Relaxed structures: C2/c BiO2(111) on Pmn21 Ag3AsS4(010)

1 cell of BiO2(111) on 1 of Ag3AsS4(010), with [1-10] along [001]; the film is strained by +3.0% and −3.1% in the plane and +0.4% along its normal. The learned potential PET-MAD placed the film on the substrate, for up to three pairs of terminations. DFT then relaxed up to 6 Å on each side of the interface, with the rest of the substrate held and the rest of the film rigid, and the same atoms of each slab alone.

The interface (24 Ag, 8 As, 24 Bi, 48 O and 32 S atoms), relaxed in r2SCAN+rVV10:
136
Lattice="6.5578 0 0 0 7.7247 0 0 0 60.48" pbc="T T F"
S 6.11 2.111 7.008
S 6.107 5.625 7.019
Ag 3.902 1.764 7.971
Ag 3.897 5.954 7.978
As 0.218 3.866 8.136
S 2.41 3.859 8.075
Ag 6.388 0.009 8.428
S 2.48 0.001 8.947
S 5.896 3.863 10.175
Ag 3.288 3.86 10.482
As 3.469 0 10.911
S 5.658 7.723 10.877
Ag 0.336 2.116 11.674
Ag 0.336 5.609 11.674
S 2.789 1.781 11.98
S 2.789 5.944 11.98
S 6.068 2.081 14.107
S 6.068 5.644 14.107
Ag 3.615 1.747 14.413
Ag 3.615 5.978 14.413
As 0.188 3.862 15.209
S 2.372 3.862 15.215
Ag 6.533 0 15.469
S 2.553 0 15.852
S 5.832 3.862 17.201
Ag 3.254 3.862 17.584
As 3.467 0 17.844
S 5.651 0 17.838
Ag 0.336 2.116 18.64
Ag 0.336 5.609 18.64
S 2.789 1.781 18.946
S 2.789 5.944 18.946
S 6.068 2.081 21.073
S 6.068 5.644 21.073
Ag 3.615 1.747 21.379
Ag 3.615 5.978 21.379
As 0.188 3.862 22.176
S 2.372 3.862 22.181
Ag 6.533 0 22.436
S 2.553 0 22.818
S 5.832 3.862 24.168
Ag 3.254 3.862 24.55
As 3.467 0 24.81
S 5.651 0 24.805
Ag 0.336 2.116 25.607
Ag 0.336 5.609 25.607
S 2.789 1.781 25.913
S 2.789 5.944 25.913
S 6.068 2.081 28.04
S 6.068 5.644 28.04
Ag 3.637 1.665 28.355
Ag 3.609 6.163 28.392
S 2.379 3.894 28.939
As 0.201 3.868 29.143
Ag 6.278 7.719 29.424
S 2.354 0.116 29.809
S 5.966 3.773 31.173
Ag 3.494 4.207 31.169
S 5.441 0.012 31.811
As 3.237 7.679 31.804
S 2.709 2.075 32.542
S 2.382 5.875 32.704
Ag 0.055 1.883 32.905
Ag 6.398 5.633 32.878
O 3.411 2.327 33.937
O 0.579 3.392 34.538
O 4.848 5.888 34.682
O 1.338 0.523 34.915
Bi 5.764 0.028 35.632
Bi 2.031 2.343 35.755
Bi 2.488 6.346 35.794
Bi 5.628 4.261 35.87
O 0.425 5.947 35.948
O 2.865 4.129 36.364
O 3.465 1.111 36.682
O 0.369 1.991 37.036
O 5.343 7.242 37.767
O 2.089 6.709 37.908
O 6.382 4.53 38.27
Bi 3.525 0.687 38.825
O 4.815 2.479 38.969
O 2.32 2.71 38.953
Bi 0.303 6.439 39.032
Bi 0.285 2.557 39.075
Bi 3.591 4.486 39.152
O 0.821 0.6 39.821
O 1.761 5.438 40.177
O 5.158 6.182 40.342
O 0.186 3.193 41.074
O 3.591 3.924 41.242
O 4.525 1.036 41.602
Bi 1.741 4.915 42.286
Bi 5.059 2.936 42.374
O 3.015 6.684 42.379
Bi 5.059 6.798 42.376
O 0.544 6.907 42.377
Bi 1.821 0.952 42.464
O 5.588 4.836 43.151
O 6.528 1.95 43.507
O 3.368 2.694 43.672
O 4.953 7.43 44.404
O 1.8 0.435 44.571
O 2.734 5.273 44.931
Bi 6.508 1.427 45.616
O 1.225 3.196 45.708
Bi 3.268 3.31 45.705
O 5.311 3.419 45.707
Bi 3.268 7.172 45.704
Bi 0.03 5.189 45.793
O 3.798 1.348 46.48
O 4.738 6.186 46.837
O 1.577 6.931 47.002
O 3.162 3.942 47.734
O 0.009 4.672 47.901
O 0.944 1.785 48.261
Bi 4.721 5.652 48.944
Bi 1.485 3.678 49.003
Bi 1.462 7.541 49.029
O 3.503 7.635 49.04
Bi 4.771 1.698 49.122
O 5.977 7.442 49.061
O 1.947 5.561 49.837
O 2.909 2.77 50.247
O 6.314 3.365 50.253
O 1.409 0.23 51.12
O 4.746 1.251 51.206
O 5.692 5.869 51.5
Bi 6.145 3.875 52.242
Bi 2.847 2.146 52.341
Bi 2.57 6.231 52.31
Bi 5.998 0.066 52.462
O 1.578 4.208 52.603
O 4.22 3.799 52.871
O 0.193 1.982 53.014
O 4.164 7.635 53.396
O 0.973 6.909 53.549

The strained slab of C2/c BiO2(111) alone (24 Bi and 48 O atoms), relaxed in r2SCAN+rVV10:
72
Lattice="6.5578 0 0 0 7.7247 0 0 0 33.6" pbc="T T F"
O 0.727 3.318 7.279
O 4.101 2.559 7.422
O 1.503 0.514 7.849
O 4.024 6.442 7.983
O 0.108 6.014 8.277
Bi 2.268 2.436 8.353
Bi 5.388 0.343 8.495
Bi 5.693 3.961 8.524
Bi 2.1 6.342 8.598
O 2.574 4.359 9.311
O 3.518 1.282 9.65
O 0.318 2.32 9.727
O 1.953 6.854 10.589
O 5.364 7.483 10.604
O 6.301 4.686 11.04
Bi 3.499 0.819 11.723
O 4.772 2.6 11.81
Bi 0.254 2.712 11.815
O 2.295 2.807 11.812
Bi 0.233 6.571 11.836
Bi 3.557 4.588 11.887
O 0.771 0.741 12.583
O 1.711 5.579 12.939
O 5.108 6.323 13.104
O 0.136 3.334 13.836
O 3.541 4.065 14.004
O 4.475 1.178 14.364
Bi 1.691 5.057 15.049
Bi 5.009 3.077 15.137
O 2.965 6.826 15.141
Bi 5.009 6.94 15.138
O 0.494 7.048 15.139
Bi 1.771 1.093 15.226
O 5.538 4.978 15.913
O 6.478 2.091 16.269
O 3.318 2.835 16.434
O 4.903 7.571 17.166
O 1.75 0.577 17.334
O 2.684 5.415 17.694
Bi 6.458 1.569 18.378
O 1.175 3.338 18.471
Bi 3.218 3.452 18.468
O 5.261 3.56 18.469
Bi 3.218 7.314 18.467
Bi 6.538 5.33 18.556
O 3.748 1.49 19.243
O 4.688 6.328 19.599
O 1.527 7.072 19.764
O 3.112 4.083 20.496
O 6.517 4.814 20.663
O 0.894 1.927 21.023
Bi 4.671 5.793 21.706
O 3.453 0.052 21.802
Bi 1.435 3.82 21.765
O 5.927 7.583 21.823
Bi 1.412 7.682 21.791
Bi 4.721 1.839 21.884
O 1.897 5.702 22.6
O 2.859 2.912 23.009
O 6.264 3.506 23.015
O 1.359 0.371 23.882
O 4.696 1.393 23.969
O 5.642 6.01 24.262
Bi 6.095 4.016 25.004
Bi 2.797 2.288 25.103
Bi 2.52 6.373 25.072
Bi 5.948 0.207 25.224
O 1.528 4.349 25.365
O 4.17 3.941 25.633
O 0.143 2.124 25.777
O 4.114 0.052 26.158
O 0.923 7.051 26.311
